Relaxed point defects in CdCuAgGeS4 (I-4)

Each is one defect in a periodic cell, named by the atoms that it adds and removes. Nearby atoms may have rearranged, and its site needn't be the most stable one. Unless it was free, the lattice is the bulk crystal's, which may come from another functional.

One interstitial Ge atom (Ag6Cd6Cu6Ge7S24, charge +1, atomic moments summing to 0.6 μB), relaxed in r2SCAN:
49
Lattice="2.8456 -8.5368 -5.2621 2.8456 8.5368 -5.2621 8.5368 -2.8456 5.2621" pbc="T T T"
Cd 5.694 -0.017 -10.468
Ag 5.678 2.821 -7.885
S 4.03 -4.525 -6.623
S 4.16 1.217 -6.583
S 7.26 -0.995 -6.516
Cu 5.642 -5.628 -5.393
Cd 8.586 -2.868 -5.296
Cu 5.592 0.024 -5.3
Cu 11.321 0.05 -5.248
Cd 8.459 2.832 -5.249
S 4.857 3.874 -4.28
S 6.833 -4.213 -4.06
S 4.524 -7.079 -3.985
S 12.35 -4.136 -3.983
S 4.483 -1.45 -3.982
S 10.145 -1.408 -3.94
S 6.958 1.256 -3.923
Ge 1.954 5.025 -3.414
Ag 4.279 5.83 -2.927
Ag 8.503 -5.566 -2.719
Ge 5.677 -2.858 -2.705
Ge 5.79 2.669 -2.665
Ge 5.766 -8.383 -2.631
Ge 11.258 -2.777 -2.576
Ag 2.818 -0.098 -2.612
Ag 8.555 -0.081 -2.551
Ge 11.327 2.822 -2.646
Ag 8.43 5.61 -2.578
S 4.296 -4.017 -1.388
S 9.968 1.623 -1.35
S 4.23 1.657 -1.415
S 7.156 -7.221 -1.343
S 9.894 -4.001 -1.311
S 1.327 -1.693 -1.299
S 7.034 -1.705 -1.348
S 7.083 3.88 -1.288
S 9.846 -9.815 -1.241
Cu 2.923 -2.734 -0.054
Cd 5.607 -0.031 -0.119
Cu 8.405 -2.885 0.017
Cd 11.279 -5.626 0.051
Cd 11.21 -0.101 0.097
Cu 8.516 2.669 0.101
S 9.692 -7.1 1.343
S 7.272 -4.321 1.353
S 9.575 -1.528 1.414
S 4.035 -1.355 1.368
S 7.198 1.295 1.353
Ge 8.328 -0.144 2.654

S in place of one Ag atom (Ag5Cd6Cu6Ge6S25, charge +1), loosely relaxed in r2SCAN:
48
Lattice="2.8456 -8.5368 -5.2621 2.8456 8.5368 -5.2621 8.5368 -2.8456 5.2621" pbc="T T T"
Cd 5.67 0.024 -10.484
S 5.192 2.274 -8.012
Ag 5.717 -2.927 -7.884
S 4.253 -4.532 -6.556
S 7.139 -1.189 -6.627
S 4.203 1.163 -6.635
Cd 8.523 -2.867 -5.304
Cu 5.753 0.036 -5.285
Cu 5.717 -5.701 -5.207
Cd 2.893 -2.91 -5.16
Cu 11.377 0.009 -5.235
Cd 2.79 3.026 -5.103
S 4.544 -1.386 -3.975
S 6.891 1.511 -3.986
S 4.604 4.299 -3.966
S 4.595 -7.186 -3.911
S 12.579 -4.315 -3.935
S 6.907 -4.214 -3.914
S 10.203 -1.503 -3.949
Ge 11.295 -2.99 -2.701
Ag 8.567 0.054 -2.728
Ge 5.768 -8.578 -2.603
Ag 8.513 -5.696 -2.578
Ge 5.747 -2.768 -2.639
Ag 2.87 0.002 -2.628
Ge 5.707 2.856 -2.639
Ge 11.347 2.906 -2.59
S 4.289 -3.946 -1.489
S 7.162 -1.58 -1.37
S 9.991 -9.707 -1.304
S 7.076 -7.356 -1.269
S 1.382 -1.626 -1.309
S 4.309 1.675 -1.325
S 9.956 1.672 -1.342
S 7.103 4.029 -1.341
S 10.001 -4.057 -1.236
Cd 5.625 -5.574 -0.125
Cu 2.941 -2.785 -0.087
Cu 8.509 -2.812 -0.002
Cd 5.742 0.024 0
Cu 8.504 2.822 -0.008
S 7.353 -4.286 1.292
S 4.086 -1.405 1.317
S 9.736 -1.385 1.328
S 9.652 -7.104 1.402
S 7.363 1.416 1.379
Ag 5.734 -2.841 2.63
Ge 8.539 -0.004 2.652

S in place of one Cu atom (Ag6Cd6Cu5Ge6S25, charge +1), loosely relaxed in r2SCAN:
48
Lattice="2.8456 -8.5368 -5.2621 2.8456 8.5368 -5.2621 8.5368 -2.8456 5.2621" pbc="T T T"
Ag 5.756 -2.751 -7.9
S 4.227 1.423 -6.923
S 7.21 -1.118 -6.658
S 4.272 -4.423 -6.604
Cd 8.528 -2.86 -5.437
Cd 2.889 -2.778 -5.256
Cu 5.624 -5.631 -5.241
Cu 5.703 5.589 -5.24
S 5.05 0.129 -4.629
S 10.197 -1.49 -4.106
S 4.564 -7.204 -4
S 12.543 -4.263 -3.983
S 6.914 -4.239 -3.963
S 4.454 4.183 -3.974
S 6.655 1.216 -3.856
S 4.314 -1.503 -3.352
Ag 3.053 -5.573 -2.802
Ge 5.765 -8.609 -2.723
Ge 11.396 -2.799 -2.741
Ag 8.666 -0.112 -2.68
Ge 11.382 2.807 -2.665
Ag 8.633 -5.6 -2.616
Ge 5.558 2.846 -2.586
Ge 5.846 -2.965 -2.498
Ag 2.465 0.251 -2.24
S 7.102 3.983 -1.456
S 10.035 -9.71 -1.36
S 7.197 -7.409 -1.447
S 9.913 1.657 -1.414
S 10.078 -3.942 -1.309
S 1.36 -1.779 -1.265
S 7.193 -1.669 -1.297
S 4.386 -4.121 -1.233
S 4.272 1.679 -1.213
Cd 5.8 -5.877 -0.092
Cd 11.338 -0.02 -0.119
Cu 8.511 2.858 -0.053
Cu 8.6 -8.53 -0.038
Cd 5.757 -0.009 0.002
Cd 11.367 5.677 -0.002
Cu 8.562 -2.878 0.055
S 4.086 -1.451 1.225
S 9.757 -7.065 1.273
S 7.341 -4.361 1.282
S 9.717 -1.342 1.312
S 7.369 1.437 1.315
Ag 5.758 -2.821 2.575
Ge 8.554 0.063 2.624

S in place of one Cd atom (Ag6Cd5Cu6Ge6S25, charge +2), loosely relaxed in r2SCAN:
48
Lattice="2.8456 -8.5368 -5.2621 2.8456 8.5368 -5.2621 8.5368 -2.8456 5.2621" pbc="T T T"
Ag 5.711 -2.779 -8.068
Ge 8.515 -0.084 -7.916
Ag 5.611 2.837 -7.883
S 4.276 -4.362 -6.666
S 7.078 -1.173 -6.622
S 4.228 1.131 -6.629
S 3.125 -8.005 -5.541
Cu 5.688 -5.588 -5.371
Cd 8.506 -2.866 -5.305
Cu 5.647 -0.023 -5.254
Cu 11.28 -0.014 -5.202
Cd 8.601 2.818 -5.17
Cu 5.79 5.548 -5.239
S 4.394 -6.985 -4.136
S 12.526 -4.268 -3.962
S 6.872 -4.264 -3.949
S 10.159 -1.5 -3.933
S 4.488 -1.443 -3.903
S 6.87 1.401 -3.93
S 4.517 4.186 -3.945
Ge 11.361 -2.931 -2.653
Ag 8.537 -5.67 -2.586
Ge 5.683 -2.879 -2.646
Ag 8.532 -0.028 -2.606
Ge 5.686 2.795 -2.636
Ge 11.411 2.816 -2.551
Ag 2.741 -0.094 -2.537
S 7.066 -7.386 -1.393
S 4.34 -4.146 -1.355
S 9.939 -4.014 -1.289
S 1.501 -1.838 -1.262
S 7.082 -1.713 -1.335
S 4.253 1.625 -1.346
S 9.96 1.637 -1.306
S 7.066 4.006 -1.341
S 10.175 -9.592 -1.089
Cd 5.686 -0.033 -0.057
Cd 11.343 -5.662 0.03
Cd 11.39 -0.042 -0.049
Cu 8.488 2.891 0.033
Cu 8.489 -2.865 0.058
S 9.681 -7.107 1.314
S 9.722 -1.407 1.337
S 7.31 1.39 1.321
S 7.364 -4.284 1.446
S 4.069 -1.453 1.352
Ge 8.637 0.095 2.561
Ag 5.764 -2.768 2.759

S in place of one Cd atom (Ag6Cd5Cu6Ge6S25, charge +1, atomic moments summing to 0.8 μB), relaxed in r2SCAN:
48
Lattice="2.8456 -8.5368 -5.2621 2.8456 8.5368 -5.2621 8.5368 -2.8456 5.2621" pbc="T T T"
Ag 5.693 -2.773 -8.058
Ge 8.482 -0.066 -7.944
Ag 5.589 2.852 -7.875
S 4.282 -4.391 -6.645
S 7.079 -1.174 -6.626
S 4.21 1.137 -6.618
Cu 5.708 -5.61 -5.332
Cd 8.519 -2.854 -5.316
Cu 5.646 -0.022 -5.265
Cu 11.261 -0.013 -5.237
Cd 8.605 2.813 -5.171
Cu 5.782 5.539 -5.246
S 4.412 -7.002 -4.092
S 12.525 -4.237 -3.97
S 6.891 -4.253 -3.947
S 4.507 -1.465 -3.917
S 10.149 -1.489 -3.927
S 6.869 1.401 -3.937
S 4.511 4.187 -3.935
Ge 11.355 -2.926 -2.654
Ag 8.547 -5.658 -2.584
Ge 5.689 -2.883 -2.637
Ag 2.779 -0.078 -2.573
Ag 8.531 -0.021 -2.588
Ge 5.685 2.793 -2.641
Ge 11.414 2.813 -2.551
S 7.049 -7.383 -1.415
S 4.348 -4.151 -1.348
S 9.952 -4.023 -1.272
S 1.518 -1.841 -1.296
S 7.077 -1.716 -1.313
S 4.266 1.628 -1.339
S 9.961 1.648 -1.292
S 7.069 4.002 -1.347
S 10.164 -9.602 -1.102
S 0.335 0.543 -0.358
Cd 11.352 -5.684 0.036
Cd 5.676 -0.037 -0.041
Cd 11.378 -0.039 -0.031
Cu 8.491 2.89 0.047
Cu 8.501 -2.872 0.066
S 9.659 -7.109 1.297
S 4.047 -1.453 1.346
S 9.708 -1.404 1.346
S 7.308 1.39 1.329
S 7.358 -4.288 1.449
Ge 8.62 0.089 2.583
Ag 5.757 -2.76 2.757

S in place of one Ge atom (Ag6Cd6Cu6Ge5S25, charge +2), loosely relaxed in r2SCAN:
48
Lattice="2.8456 -8.5368 -5.2621 2.8456 8.5368 -5.2621 8.5368 -2.8456 5.2621" pbc="T T T"
Ag 5.66 -2.781 -7.881
S 4.249 -4.494 -6.608
S 7.129 -1.14 -6.591
S 4.257 1.186 -6.635
Cu 5.706 -5.716 -5.299
Cd 8.496 -2.842 -5.25
Cu 5.722 0.069 -5.24
Cu 5.627 5.592 -5.217
S 4.544 -7.144 -3.981
S 12.53 -4.241 -3.98
S 10.212 -1.457 -3.987
S 6.872 -4.257 -3.915
S 4.519 -1.432 -3.932
S 6.827 1.474 -3.873
S 4.531 4.215 -3.856
Ag 2.883 -5.715 -2.671
Ge 5.712 -8.524 -2.635
Ag 8.545 -5.713 -2.588
Ge 11.354 -2.851 -2.645
Ge 5.689 -2.838 -2.635
Ag 2.832 -0.047 -2.589
Ag 8.588 -0.037 -2.62
S 5.692 2.808 -2.65
Ge 11.392 2.81 -2.631
S 4.279 1.705 -1.359
S 7.078 4.001 -1.406
S 9.991 -9.699 -1.333
S 7.087 -7.364 -1.3
S 4.289 -4.037 -1.339
S 9.967 -4.009 -1.327
S 1.397 -1.715 -1.284
S 7.087 -1.658 -1.334
S 9.976 1.663 -1.313
Cu 8.567 -8.519 0.005
Cd 11.379 -5.669 -0.009
Cd 5.742 -5.641 -0.028
Cu 8.529 -2.825 0.014
Cd 5.699 -0.032 0.024
Cd 11.359 -0.046 -0.029
Cu 8.455 2.903 -0.043
S 9.742 -7.09 1.331
S 4.006 -1.42 1.335
S 7.345 1.4 1.322
S 7.385 -4.296 1.354
S 9.733 -1.412 1.356
Ag 5.726 -2.825 2.622
Ge 8.543 0.006 2.619
Cd 8.532 -2.838 5.234

S in place of one Ge atom (Ag6Cd6Cu6Ge5S25, charge +1, atomic moments summing to 0.8 μB), loosely relaxed in r2SCAN:
48
Lattice="2.8456 -8.5368 -5.2621 2.8456 8.5368 -5.2621 8.5368 -2.8456 5.2621" pbc="T T T"
Ag 5.684 -2.806 -7.885
S 4.244 -4.5 -6.599
S 7.143 -1.162 -6.58
S 4.246 1.181 -6.605
Cu 5.687 -5.724 -5.274
Cd 8.525 -2.868 -5.266
Cu 5.644 5.665 -5.256
Cu 5.719 0.041 -5.246
S 10.208 -1.463 -3.964
S 4.512 -7.148 -3.942
S 6.866 -4.256 -3.926
S 12.556 -4.237 -3.946
S 4.516 -1.447 -3.939
S 6.871 1.431 -3.915
S 4.504 4.282 -3.936
S 5.692 2.813 -2.664
Ge 5.702 -8.532 -2.63
Ag 2.863 -5.698 -2.635
Ag 8.547 -5.698 -2.611
Ge 5.692 -2.843 -2.635
Ge 11.365 -2.849 -2.633
Ag 2.834 -0.031 -2.612
Ag 8.575 -0.033 -2.621
Ge 11.379 2.823 -2.642
S 7.135 4.039 -1.354
S 9.99 -9.698 -1.333
S 7.089 -7.359 -1.317
S 4.293 -4.024 -1.33
S 9.977 -4.018 -1.321
S 1.381 -1.681 -1.324
S 7.084 -1.663 -1.329
S 4.227 1.627 -1.301
S 9.981 1.66 -1.326
Cu 8.544 -8.529 0.003
Cd 5.709 -5.673 -0.016
Cd 11.377 -5.685 -0.001
Cu 8.53 -2.832 0.005
Cd 5.692 -0.011 0.01
Cd 11.379 -0.013 -0.004
Cu 8.506 2.894 -0.025
S 9.727 -7.097 1.329
S 7.369 -4.302 1.327
S 4.013 -1.408 1.336
S 9.726 -1.401 1.333
S 7.359 1.402 1.319
Ag 5.726 -2.828 2.626
Ge 8.544 0.004 2.618
Cd 8.53 -2.836 5.241

Ag in place of one S atom (Ag7Cd6Cu6Ge6S23, charge +1), relaxed in r2SCAN:
48
Lattice="2.8456 -8.5368 -5.2621 2.8456 8.5368 -5.2621 8.5368 -2.8456 5.2621" pbc="T T T"
Ag 5.816 -2.677 -7.679
S 4.239 -4.468 -6.611
S 4.187 1.212 -6.636
S 7.3 -1.016 -6.323
Cu 5.233 -0.536 -5.719
Cu 5.656 -5.691 -5.306
Cd 8.575 -3.027 -5.27
Cd 2.878 2.928 -5.185
Cu 5.65 5.679 -5.197
Ag 6.844 0.938 -4.259
S 10.219 -1.492 -4.041
S 4.497 -7.118 -3.927
S 6.816 -4.257 -3.935
S 12.61 -4.276 -3.886
S 4.401 -1.438 -3.881
S 4.517 4.276 -3.824
Ge 5.823 2.726 -2.76
Ge 11.366 -2.854 -2.679
Ge 5.722 -8.447 -2.614
Ag 8.55 -5.671 -2.64
Ag 2.892 -5.645 -2.603
Ge 5.673 -2.835 -2.641
Ag 2.792 0.112 -2.532
Ag 8.789 -0.194 -2.441
S 9.95 -3.976 -1.351
S 7.03 -1.577 -1.353
S 7.136 3.982 -1.392
S 10.007 -9.698 -1.34
S 7.134 -7.3 -1.292
S 4.295 -3.987 -1.267
S 1.41 -1.657 -1.31
S 4.331 1.719 -1.339
S 9.992 1.687 -1.344
Cu 8.587 -8.516 -0.016
Cd 11.31 -5.697 -0.048
Cd 5.77 -5.603 -0.014
Cu 8.504 -2.75 -0.048
Cd 5.618 0.055 0.044
Cu 8.552 2.858 -0.002
Cd 11.369 5.691 -0.006
S 7.398 -4.239 1.334
S 9.715 -1.362 1.306
S 7.354 1.421 1.314
S 9.724 -7.092 1.352
S 3.985 -1.374 1.385
Ge 8.56 -5.665 2.628
Ge 8.54 0.031 2.609
Ag 5.698 -2.824 2.65

Ag in place of one S atom (Ag7Cd6Cu6Ge6S23, charge +3), loosely relaxed in r2SCAN:
48
Lattice="2.8456 -8.5368 -5.2621 2.8456 8.5368 -5.2621 8.5368 -2.8456 5.2621" pbc="T T T"
Ag 5.742 -2.815 -7.86
Ge 8.526 -0.025 -7.88
S 4.24 -4.455 -6.617
S 4.248 1.19 -6.62
S 7.2 -1.229 -6.524
Cu 5.385 -0.413 -5.57
Cu 5.501 -5.641 -5.181
Cd 8.566 -2.891 -5.171
Cu 5.622 5.628 -5.215
S 10.261 -1.451 -3.974
S 4.469 -7.177 -3.911
S 6.827 -4.262 -3.895
S 12.614 -4.272 -3.939
S 4.397 -1.44 -3.891
S 4.486 4.223 -3.893
Ag 6.062 0.433 -3.003
Ge 11.41 -2.865 -2.681
Ag 2.87 -5.707 -2.627
Ag 8.554 -5.732 -2.619
Ge 5.618 -2.874 -2.632
Ag 8.527 5.682 -2.597
Ag 2.797 0.113 -2.503
Ge 5.644 2.87 -2.534
Ag 8.789 -0.239 -2.346
S 10.021 -9.725 -1.372
S 9.93 -3.955 -1.394
S 9.962 1.72 -1.406
S 7.157 -7.46 -1.33
S 4.27 -4.05 -1.27
S 1.428 -1.694 -1.343
S 6.969 -1.574 -1.337
S 7.095 4.041 -1.312
S 4.187 1.757 -1.147
Cd 6.127 -5.466 -0.355
Cd 11.27 -5.662 -0.133
Cu 8.656 -8.579 0.025
Cu 8.545 -2.723 -0.049
Cd 11.372 0.052 -0.043
Cu 8.556 2.898 -0.03
Cd 5.605 0.071 0.215
S 9.765 -7.085 1.311
S 7.413 -4.189 1.336
S 9.761 -1.358 1.307
S 7.406 1.433 1.306
S 3.978 -1.449 1.359
Ge 8.576 -5.671 2.574
Ge 8.555 0.011 2.6
Cd 8.536 -2.877 5.2

Ag in place of one S atom (Ag7Cd6Cu6Ge6S23, charge -1), relaxed in r2SCAN:
48
Lattice="2.8456 -8.5368 -5.2621 2.8456 8.5368 -5.2621 8.5368 -2.8456 5.2621" pbc="T T T"
Ag 5.67 -2.708 -7.758
S 4.246 1.181 -6.633
S 4.201 -4.48 -6.547
S 7.31 -1.215 -6.509
Cu 5.295 -0.638 -5.804
Cd 8.627 -3.016 -5.258
Cu 5.725 5.64 -5.26
Cd 2.925 2.922 -5.214
Cu 5.479 -5.662 -5.055
Cd 8.66 2.368 -4.845
Ag 6.503 0.939 -4.179
S 12.561 -4.263 -3.958
S 10.219 -1.459 -3.998
S 6.801 -4.183 -3.921
S 4.442 -1.424 -3.882
S 4.408 4.403 -3.859
S 4.39 -7.167 -3.763
Ag 8.747 0.316 -2.883
Ag 8.585 -5.591 -2.728
Ge 11.386 -2.827 -2.693
Ge 5.49 2.678 -2.71
Ge 5.778 -8.519 -2.627
Ag 8.553 5.595 -2.641
Ge 5.704 -2.807 -2.546
Ag 2.869 0.162 -2.529
Ag 2.938 -5.444 -2.447
S 7.265 -7.342 -1.472
S 7.153 -1.459 -1.465
S 10.031 -9.763 -1.36
S 9.964 -3.948 -1.36
S 7.034 3.94 -1.44
S 1.501 -1.645 -1.342
S 10.08 1.746 -1.301
S 4.525 -4.045 -1.101
S 4.124 1.752 -1.06
Cu 8.496 -2.69 -0.071
Cu 8.502 2.879 -0.068
Cu 8.589 -8.546 -0.04
Cd 11.302 -5.65 -0.023
Cd 0.054 -0.032 -0.007
Cd 5.658 0.046 -0.017
S 7.447 -4.27 1.251
S 4.052 -1.406 1.323
S 9.751 -1.347 1.302
S 7.393 1.407 1.293
S 9.745 -7.099 1.36
Ge 8.597 -5.613 2.619
Ge 8.547 0.02 2.618

Ag in place of one S atom (Ag7Cd6Cu6Ge6S23, charge -3), loosely relaxed in r2SCAN:
48
Lattice="2.8456 -8.5368 -5.2621 2.8456 8.5368 -5.2621 8.5368 -2.8456 5.2621" pbc="T T T"
Ag 5.403 -2.7 -7.877
S 7.249 -1.357 -6.708
S 4.148 -4.491 -6.54
S 4.741 1.362 -6.087
Cu 5.464 -0.715 -5.628
Cd 8.545 -3.017 -5.269
Cu 5.702 5.548 -5.182
Cd 2.866 8.389 -5.25
Cu 5.422 -5.671 -5.071
Cd 3.028 2.916 -5.146
Cd 8.833 2.438 -4.958
Ag 6.538 1.337 -4.437
S 9.972 -1.373 -4.158
S 12.443 -4.217 -4.061
S 6.748 -4.215 -3.922
S 4.401 -1.496 -3.859
S 4.355 -7.209 -3.801
S 4.419 4.397 -3.686
Ag 8.583 0.427 -3.004
Ag 8.642 -5.505 -2.752
Ge 5.743 -8.55 -2.652
Ge 11.481 -2.47 -2.681
Ge 5.6 2.66 -2.596
Ag 8.537 5.601 -2.612
Ge 5.683 -2.823 -2.53
Ag 2.868 0.137 -2.528
Ag 2.898 -5.488 -2.42
S 7.297 -7.339 -1.612
S 7.145 -1.476 -1.464
S 9.99 -3.923 -1.4
S 10.028 -9.782 -1.325
S 1.527 -1.726 -1.329
S 10.103 1.622 -1.323
S 7.076 3.958 -1.34
S 4.541 -4.063 -1.081
S 4.104 1.727 -1.027
Cu 8.5 -8.553 -0.083
Cd 11.225 -5.615 -0.069
Cu 8.551 -2.712 -0.11
Cu 8.538 2.756 -0.094
Cd 5.652 0.016 -0.03
S 9.739 -7.154 1.339
S 7.506 -4.242 1.324
S 4.052 -1.436 1.306
S 9.758 -1.351 1.304
S 7.384 1.361 1.292
Ge 8.611 -5.686 2.635
Ge 8.528 -0.023 2.627

Ag in place of one S atom (Ag7Cd6Cu6Ge6S23, charge -2, atomic moments summing to 0.7 μB), relaxed in r2SCAN:
48
Lattice="2.8456 -8.5368 -5.2621 2.8456 8.5368 -5.2621 8.5368 -2.8456 5.2621" pbc="T T T"
Ag 5.444 -2.664 -7.813
Ag 5.739 2.963 -7.645
S 7.27 -1.304 -6.656
S 4.183 -4.508 -6.558
S 4.584 1.318 -6.079
Cu 5.431 -0.727 -5.626
Cd 2.868 8.415 -5.269
Cd 8.595 -2.952 -5.206
Cu 5.714 5.56 -5.208
Cu 5.526 -5.696 -5.142
Cd 2.941 2.954 -5.114
Cd 8.789 2.496 -4.929
Ag 6.445 1.354 -4.471
S 12.491 -4.276 -4.095
S 9.986 -1.296 -4.051
S 4.397 -7.176 -3.852
S 6.796 -4.229 -3.937
S 4.407 -1.538 -3.842
S 4.419 4.434 -3.715
Ag 8.472 0.436 -2.989
Ge 5.742 -8.524 -2.664
Ag 8.637 -5.538 -2.715
Ge 11.518 -2.567 -2.694
Ge 5.635 2.79 -2.646
Ag 8.544 5.616 -2.626
Ge 5.703 -2.869 -2.539
Ag 2.866 0.125 -2.55
S 7.236 -7.312 -1.531
S 7.15 -1.512 -1.469
S 10.014 -3.94 -1.387
S 10.074 1.622 -1.359
S 10.008 -9.764 -1.322
S 1.523 -1.713 -1.339
S 7.077 3.987 -1.332
S 4.208 1.733 -1.152
S 4.528 -4.094 -1.083
Cu 8.507 -8.556 -0.068
Cd 11.242 -5.661 -0.065
Cu 8.551 -2.742 -0.113
Cu 8.527 2.734 -0.1
Cd 5.678 0.001 -0.041
S 7.497 -4.258 1.329
S 4.052 -1.412 1.3
S 9.729 -1.37 1.311
S 7.367 1.365 1.301
S 9.757 -7.175 1.358
Ge 8.626 -5.699 2.633
Ge 8.522 -0.02 2.629

Cu in place of one S atom (Ag6Cd6Cu7Ge6S23, charge +1), loosely relaxed in r2SCAN:
48
Lattice="2.8456 -8.5368 -5.2621 2.8456 8.5368 -5.2621 8.5368 -2.8456 5.2621" pbc="T T T"
Ag 5.822 -2.91 -7.875
Ge 8.507 -0.014 -7.887
Ag 5.657 2.903 -7.855
S 4.203 -4.439 -6.557
S 4.204 1.195 -6.606
S 7.209 -1.224 -6.519
Cu 5.456 -0.332 -5.542
Cd 8.6 -3.002 -5.323
Cu 5.545 -5.612 -5.154
Cd 2.861 2.936 -5.249
Cu 5.635 5.647 -5.201
Cd 2.844 8.499 -5.244
S 10.224 -1.501 -4.019
S 4.446 -7.145 -3.86
S 12.594 -4.304 -3.889
S 6.838 -4.221 -3.902
S 4.451 -1.356 -3.856
S 4.598 4.11 -3.893
Cu 6.077 0.206 -3.015
Ge 11.396 -2.859 -2.676
Ge 5.777 2.512 -2.697
Ag 8.537 -5.703 -2.608
Ge 5.646 -2.843 -2.636
Ag 8.481 5.652 -2.563
Ag 8.763 -0.092 -2.545
Ag 2.781 0.157 -2.464
S 9.902 -3.922 -1.37
S 6.969 -1.461 -1.408
S 9.977 1.723 -1.373
S 7.077 3.903 -1.403
S 10.014 -9.758 -1.343
S 7.153 -7.459 -1.324
S 4.305 -4.02 -1.268
S 1.424 -1.677 -1.314
S 4.193 1.78 -1.167
Cd 6.134 -5.458 -0.363
Cd 11.278 -5.606 -0.101
Cu 8.512 -2.641 -0.057
Cu 8.647 -8.588 0.035
Cu 8.519 2.863 -0.004
Cd 5.539 0.118 0.148
S 9.734 -7.046 1.311
S 7.413 -4.165 1.33
S 9.737 -1.321 1.327
S 7.363 1.414 1.333
S 3.98 -1.437 1.371
Ge 8.56 -5.646 2.607
Ge 8.532 0.028 2.649

Cu in place of one S atom (Ag6Cd6Cu7Ge6S23, charge +3), relaxed in r2SCAN:
48
Lattice="2.8456 -8.5368 -5.2621 2.8456 8.5368 -5.2621 8.5368 -2.8456 5.2621" pbc="T T T"
Ag 5.776 -2.859 -7.891
Ge 8.518 -0.043 -7.878
S 4.258 1.219 -6.653
S 4.275 -4.456 -6.577
S 7.183 -1.235 -6.535
Cu 5.393 -0.359 -5.586
Cu 5.533 -5.665 -5.15
Cd 8.595 -2.901 -5.236
Cu 5.632 5.583 -5.222
S 10.259 -1.443 -4.007
S 4.474 -7.196 -3.915
S 12.617 -4.278 -3.927
S 6.865 -4.25 -3.91
S 4.455 -1.343 -3.872
S 4.537 4.14 -3.895
Ag 2.883 -5.686 -2.665
Ge 5.644 -2.853 -2.667
Ge 11.412 -2.842 -2.699
Ag 8.584 -5.697 -2.602
Ge 5.689 2.725 -2.576
Ag 8.537 5.629 -2.593
Ag 2.682 0.106 -2.488
Cu 5.564 0.276 -2.522
Ag 8.752 -0.198 -2.427
S 9.965 1.716 -1.451
S 10.027 -9.73 -1.379
S 7.17 -7.467 -1.359
S 9.93 -3.899 -1.382
S 6.921 -1.457 -1.396
S 4.299 -4.031 -1.309
S 1.416 -1.722 -1.324
S 7.089 3.964 -1.346
S 4.221 1.664 -1.138
Cd 6.172 -5.445 -0.413
Cd 11.304 -5.6 -0.135
Cu 8.517 -2.627 -0.086
Cd 11.376 0.073 -0.077
Cu 8.591 2.901 -0.054
Cu 8.674 -8.57 0.014
Cd 5.627 0.058 0.398
S 9.788 -7.055 1.276
S 7.434 -4.163 1.302
S 9.762 -1.319 1.295
S 7.448 1.465 1.332
S 3.963 -1.495 1.38
Ge 8.58 -5.663 2.544
Ge 8.578 0.029 2.631
Cd 8.527 -2.886 5.202

Cu in place of one S atom (Ag6Cd6Cu7Ge6S23, charge -1), relaxed in r2SCAN:
48
Lattice="2.8456 -8.5368 -5.2621 2.8456 8.5368 -5.2621 8.5368 -2.8456 5.2621" pbc="T T T"
Ag 5.668 -2.748 -7.795
S 7.31 -1.251 -6.551
S 4.279 1.193 -6.602
S 4.199 -4.475 -6.54
Cu 5.451 -0.486 -5.642
Cu 5.705 5.639 -5.283
Cd 8.663 -2.986 -5.248
Cd 2.895 2.923 -5.238
Cu 5.506 -5.632 -5.055
Cd 8.582 2.312 -4.905
Cu 6.512 1.111 -4.08
S 12.562 -4.26 -3.958
S 10.239 -1.441 -3.957
S 6.83 -4.166 -3.913
S 4.471 -1.398 -3.862
S 4.422 4.36 -3.881
S 4.413 -7.163 -3.785
Ag 8.596 0.284 -2.94
Ag 8.597 -5.581 -2.707
Ge 11.416 -2.823 -2.666
Ge 5.496 2.643 -2.726
Ag 8.545 5.568 -2.655
Ge 5.777 -8.537 -2.643
Ag 2.933 -5.465 -2.459
Ge 5.718 -2.798 -2.541
Ag 2.862 0.147 -2.52
S 7.257 -7.357 -1.474
S 10.021 -9.776 -1.368
S 1.461 -1.663 -1.358
S 7.164 -1.464 -1.439
S 10.029 1.703 -1.359
S 7.012 3.924 -1.443
S 9.991 -3.942 -1.337
S 4.513 -4.039 -1.122
S 4.126 1.758 -1.076
Cu 8.51 2.874 -0.081
Cu 8.593 -8.557 -0.042
Cd 11.333 -5.632 0.008
Cu 8.497 -2.708 -0.039
Cd 0.055 -0.029 -0.006
Cd 5.659 0.058 -0.015
S 7.403 -4.317 1.21
S 9.75 -7.099 1.345
S 4.051 -1.42 1.301
S 9.75 -1.345 1.318
S 7.394 1.415 1.3
Ge 8.565 -5.636 2.594
Ge 8.541 0.022 2.628

Cu in place of one S atom (Ag6Cd6Cu7Ge6S23, charge -3), relaxed in r2SCAN:
48
Lattice="2.8456 -8.5368 -5.2621 2.8456 8.5368 -5.2621 8.5368 -2.8456 5.2621" pbc="T T T"
Ag 5.421 -2.655 -7.867
S 7.288 -1.36 -6.681
S 4.159 -4.492 -6.547
S 4.889 1.451 -5.945
Cu 5.637 -0.611 -5.481
Cu 11.346 -0.057 -5.319
Cd 8.603 -3.01 -5.227
Cd 3.018 2.936 -5.17
Cu 5.688 5.568 -5.198
Cd 2.856 8.38 -5.246
Cu 5.462 -5.678 -5.104
Cd 8.674 2.399 -4.973
Cu 6.428 1.485 -4.384
S 12.426 -4.23 -4.069
S 10.008 -1.378 -4.054
S 6.769 -4.224 -3.92
S 4.435 -1.49 -3.852
S 4.381 -7.217 -3.828
S 4.397 4.435 -3.695
Ag 8.352 0.393 -3.112
Ge 5.757 -8.554 -2.651
Ag 8.638 -5.53 -2.719
Ge 5.6 2.688 -2.65
Ge 11.54 -2.494 -2.63
Ag 8.545 5.577 -2.623
Ag 2.885 -5.516 -2.473
Ge 5.694 -2.836 -2.53
Ag 2.865 0.124 -2.541
S 7.275 -7.35 -1.556
S 7.148 -1.488 -1.459
S 10.002 -3.923 -1.392
S 1.489 -1.734 -1.355
S 10.06 1.564 -1.401
S 10.022 -9.791 -1.332
S 7.067 3.949 -1.348
S 4.512 -4.061 -1.106
S 4.139 1.725 -1.077
Cd 11.255 -5.609 -0.062
Cu 8.546 -2.727 -0.098
Cu 8.563 2.734 -0.135
Cd 5.661 0.022 -0.032
S 9.749 -7.151 1.317
S 7.453 -4.303 1.271
S 4.061 -1.434 1.298
S 9.756 -1.35 1.299
S 7.389 1.369 1.291
Ge 8.578 -5.709 2.606
Ge 8.527 -0.024 2.627
